Relaxed structures from a DFT study of NH2 adsorbed on Mo(110), with half a layer of O in threefold hollows (2×1)

They can include metastable forms and reference structures, such as a clean host or a free molecule. Learned potentials proposed many of the starting structures, and made any amorphous part.

A slab (H2Mo64NO8), relaxed in rev-vdW-DF2 with the first 32 atoms held:
75
Lattice="10.9054 0 0 -3.6351 10.2817 0 0 0 25.0325" pbc="T T F"
Mo 0.909 1.286 5.006
Mo 3.635 1.286 5.006
Mo 6.361 1.286 5.006
Mo 9.088 1.286 5.006
Mo 0 3.856 5.006
Mo 2.727 3.856 5.006
Mo 5.453 3.856 5.006
Mo 8.179 3.856 5.006
Mo -0.909 6.426 5.006
Mo 1.817 6.426 5.006
Mo 4.544 6.426 5.006
Mo 7.27 6.426 5.006
Mo -1.817 8.997 5.006
Mo 0.909 8.997 5.006
Mo 3.635 8.997 5.006
Mo 6.361 8.997 5.006
Mo 0 0 7.232
Mo 2.727 0 7.232
Mo 5.453 0 7.232
Mo 8.179 0 7.232
Mo -0.909 2.57 7.232
Mo 1.817 2.57 7.232
Mo 4.544 2.57 7.232
Mo 7.27 2.57 7.232
Mo -1.817 5.141 7.232
Mo 0.909 5.141 7.232
Mo 3.635 5.141 7.232
Mo 6.361 5.141 7.232
Mo -2.727 7.711 7.232
Mo 0 7.711 7.232
Mo 2.727 7.711 7.232
Mo 5.453 7.711 7.232
Mo 3.618 1.313 9.43
Mo 9.071 1.302 9.449
Mo 2.708 3.869 9.435
Mo 1.793 6.441 9.43
Mo 0.888 9.018 9.438
Mo 6.348 9.008 9.44
Mo 0.901 1.294 9.494
Mo 6.355 1.292 9.495
Mo -0.019 3.868 9.501
Mo 5.452 3.859 9.488
Mo 8.17 3.869 9.451
Mo -0.936 6.448 9.525
Mo 4.532 6.435 9.482
Mo 7.267 6.445 9.458
Mo -1.818 9.026 9.48
Mo 3.627 9.007 9.49
Mo 10.796 0.042 11.649
Mo 5.335 0.094 11.64
Mo 4.424 2.644 11.639
Mo 6.31 5.091 11.648
Mo 3.507 5.24 11.633
Mo 2.601 7.788 11.639
Mo 1.826 2.537 11.704
Mo 7.275 2.546 11.71
Mo 9.878 2.692 11.656
Mo 0.925 5.115 11.686
Mo 0 7.689 11.692
Mo 5.421 7.696 11.68
Mo 8.014 7.787 11.729
Mo -0.911 10.249 11.689
Mo 4.553 10.257 11.707
Mo 8.978 5.199 11.754
O 1.282 0.909 12.822
O 6.756 0.913 12.833
O 0.42 3.482 12.839
O 5.839 3.473 12.834
O 4.959 6.062 12.829
O 4.01 8.629 12.829
O -0.381 6.061 12.868
O -1.35 8.667 12.861
N 8.032 6.342 13.346
H 7.161 6.14 13.852
H -2.141 6.527 14.046

A slab (H2Mo64NO8), relaxed in vdW-DF2 with the first 32 atoms held:
75
Lattice="11.1831 0 0 -3.7277 10.5435 0 0 0 25.67" pbc="T T F"
Mo 0.932 1.318 5.134
Mo 3.727 1.318 5.134
Mo 6.523 1.318 5.134
Mo 9.319 1.318 5.134
Mo 0 3.954 5.134
Mo 2.796 3.954 5.134
Mo 5.592 3.954 5.134
Mo 8.387 3.954 5.134
Mo -0.932 6.59 5.134
Mo 1.864 6.59 5.134
Mo 4.66 6.59 5.134
Mo 7.456 6.59 5.134
Mo -1.864 9.226 5.134
Mo 0.932 9.226 5.134
Mo 3.727 9.226 5.134
Mo 6.523 9.226 5.134
Mo 0 0 7.417
Mo 2.796 0 7.417
Mo 5.592 0 7.417
Mo 8.387 0 7.417
Mo -0.932 2.636 7.417
Mo 1.864 2.636 7.417
Mo 4.66 2.636 7.417
Mo 7.456 2.636 7.417
Mo -1.864 5.272 7.417
Mo 0.932 5.272 7.417
Mo 3.727 5.272 7.417
Mo 6.523 5.272 7.417
Mo -2.796 7.907 7.417
Mo 0 7.907 7.417
Mo 2.796 7.907 7.417
Mo 5.592 7.907 7.417
Mo 0.928 1.328 9.738
Mo 3.711 1.349 9.668
Mo 6.521 1.325 9.738
Mo 9.306 1.337 9.696
Mo -0.019 3.969 9.746
Mo 2.776 3.969 9.676
Mo 5.596 3.958 9.732
Mo 8.379 3.966 9.689
Mo 1.839 6.606 9.668
Mo 4.648 6.6 9.722
Mo 7.458 6.612 9.704
Mo 0.912 9.25 9.677
Mo 3.725 9.236 9.732
Mo 6.51 9.235 9.679
Mo -1.86 9.257 9.727
Mo -0.958 6.612 9.774
Mo 5.458 0.099 11.934
Mo 4.517 2.7 11.939
Mo 6.473 5.193 11.934
Mo 3.575 5.369 11.929
Mo 2.653 7.983 11.933
Mo 11.064 0.018 11.953
Mo 1.89 2.586 12.008
Mo 7.477 2.596 12.015
Mo 10.109 2.78 11.959
Mo 0.967 5.232 11.987
Mo 0.026 7.875 11.992
Mo 5.577 7.873 11.982
Mo 8.19 7.986 12.041
Mo -0.909 10.501 11.992
Mo 4.692 10.503 12.011
Mo 9.186 5.314 12.07
O 1.301 0.918 13.117
O 6.928 0.919 13.13
O 5.976 3.542 13.13
O 0.435 3.556 13.141
O 5.082 6.195 13.121
O 4.109 8.832 13.125
O -0.38 6.208 13.162
O -1.366 8.888 13.158
N 8.275 6.525 13.71
H 7.422 6.312 14.225
H -2.177 6.726 14.397

A slab (H2Mo64NO8), relaxed in RPBE with the first 32 atoms held:
75
Lattice="10.9969 0 0 -3.6656 10.3679 0 0 0 25.2425" pbc="T T F"
Mo 0.917 1.297 5.048
Mo 3.665 1.297 5.048
Mo 6.415 1.297 5.048
Mo 9.164 1.297 5.048
Mo 0 3.888 5.048
Mo 2.749 3.888 5.048
Mo 5.499 3.888 5.048
Mo 8.247 3.888 5.048
Mo -0.917 6.48 5.048
Mo 1.833 6.48 5.048
Mo 4.582 6.48 5.048
Mo 7.331 6.48 5.048
Mo -1.833 9.072 5.048
Mo 0.917 9.072 5.048
Mo 3.665 9.072 5.048
Mo 6.415 9.072 5.048
Mo 0 0 7.293
Mo 2.749 0 7.293
Mo 5.499 0 7.293
Mo 8.247 0 7.293
Mo -0.917 2.592 7.293
Mo 1.833 2.592 7.293
Mo 4.582 2.592 7.293
Mo 7.331 2.592 7.293
Mo -1.833 5.184 7.293
Mo 0.917 5.184 7.293
Mo 3.665 5.184 7.293
Mo 6.415 5.184 7.293
Mo -2.749 7.776 7.293
Mo 0 7.776 7.293
Mo 2.749 7.776 7.293
Mo 5.499 7.776 7.293
Mo 3.648 1.324 9.509
Mo 9.148 1.313 9.53
Mo 2.729 3.901 9.514
Mo 8.238 3.902 9.534
Mo 1.807 6.495 9.508
Mo 7.329 6.499 9.542
Mo 0.896 9.095 9.518
Mo 6.403 9.081 9.522
Mo 0.909 1.304 9.574
Mo 6.41 1.303 9.575
Mo -0.02 3.901 9.582
Mo 5.498 3.892 9.569
Mo -0.943 6.502 9.609
Mo 4.57 6.489 9.561
Mo -1.832 9.102 9.561
Mo 3.66 9.082 9.57
Mo 10.891 0.036 11.742
Mo 5.384 0.099 11.729
Mo 4.46 2.663 11.73
Mo 9.96 2.721 11.746
Mo 6.356 5.121 11.744
Mo 3.534 5.283 11.72
Mo 2.627 7.853 11.728
Mo 1.84 2.552 11.801
Mo 7.336 2.56 11.808
Mo 0.933 5.152 11.782
Mo 0.007 7.753 11.788
Mo 5.47 7.751 11.78
Mo 8.085 7.844 11.833
Mo -0.916 10.331 11.786
Mo 4.593 10.334 11.805
Mo 9.052 5.249 11.862
O 1.293 0.908 12.927
O 6.819 0.909 12.939
O 0.426 3.502 12.945
O 5.887 3.488 12.939
O 4.999 6.099 12.933
O 4.048 8.691 12.935
O -0.363 6.111 12.977
O -1.342 8.742 12.969
N 8.126 6.407 13.479
H 7.261 6.198 13.983
H -2.146 6.602 14.178
